Relaxed crystal structures

SrBi2Nb2O9 (Cmc21), relaxed in r2SCAN:
{"group": "Cmc2_1", "cell": {"a": 24.981, "b": 5.573, "c": 5.591}, "sites": [["Sr", "4a", 0, 0.25, 0], ["Bi", "8b", 0.1998, 0.2188, 0.078], ["Nb", "8b", 0.0835, 0.2504, 0.4966], ["O", "4a", 0, 0.297, 0.4636], ["O", "8b", 0.0675, 0.0188, 0.7378], ["O", "8b", 0.0847, 0.4754, 0.1987], ["O", "8b", 0.1567, 0.1833, 0.4613], ["O", "8b", 0.2501, 0.479, 0.2829]]}

YTa3O9 (P21/m), relaxed in LDA:
{"group": "P2_1/m", "cell": {"a": 5.187, "b": 7.373, "c": 8.133, "beta": 92.41}, "sites": [["Y", "2e", 0.0337, 0.25, 0.4344], ["Ta", "2a", 0, 0, 0], ["Ta", "4f", 0.4708, 0.0079, 0.6973], ["O", "2e", 0.1039, 0.25, 0.9768], ["O", "2e", 0.3302, 0.25, 0.6531], ["O", "2e", 0.423, 0.25, 0.3121], ["O", "4f", 0.1435, 0.5669, 0.7829], ["O", "4f", 0.2576, 0.5436, 0.4665], ["O", "4f", 0.3285, 0.5585, 0.1176]]}

Ca2V2O7 (P-1), relaxed in HSEsol:
{"group": "P-1", "cell": {"a": 6.602, "b": 6.895, "c": 6.97, "alpha": 85.68, "beta": 63.78, "gamma": 82.46}, "sites": [["Ca", "2i", 0.2382, 0.4517, 0.2385], ["Ca", "2i", 0.2445, 0.841, 0.8284], ["V", "2i", 0.2247, 0.9504, 0.3446], ["V", "2i", 0.3008, 0.3332, 0.7352], ["O", "2i", 0.0401, 0.9062, 0.629], ["O", "2i", 0.1399, 0.1807, 0.9205], ["O", "2i", 0.1547, 0.4459, 0.6052], ["O", "2i", 0.2565, 0.7892, 0.1705], ["O", "2i", 0.362, 0.5053, 0.8618], ["O", "2i", 0.386, 0.131, 0.241], ["O", "2i", 0.4532, 0.7995, 0.4342]]}

YTa3O9 (P21), relaxed in r2SCAN:
{"group": "P2_1", "cell": {"a": 5.258, "b": 7.456, "c": 8.219, "beta": 92.45}, "sites": [["Y", "2a", 0.034, 0.25, 0.4352], ["Ta", "2a", 0.0034, 0.0097, -0.0011], ["Ta", "2a", 0.4727, 0.0069, 0.6974], ["Ta", "2a", 0.4719, 0.4918, 0.6982], ["O", "2a", 0.1006, 0.2519, 0.9787], ["O", "2a", 0.336, 0.2499, 0.6547], ["O", "2a", 0.4232, 0.2499, 0.3125], ["O", "2a", 0.1481, 0.5651, 0.7846], ["O", "2a", 0.1477, 0.9367, 0.7843], ["O", "2a", 0.2586, 0.5426, 0.4672], ["O", "2a", 0.2591, 0.9573, 0.4668], ["O", "2a", 0.3256, 0.5562, 0.1198], ["O", "2a", 0.3248, 0.944, 0.1195]]}
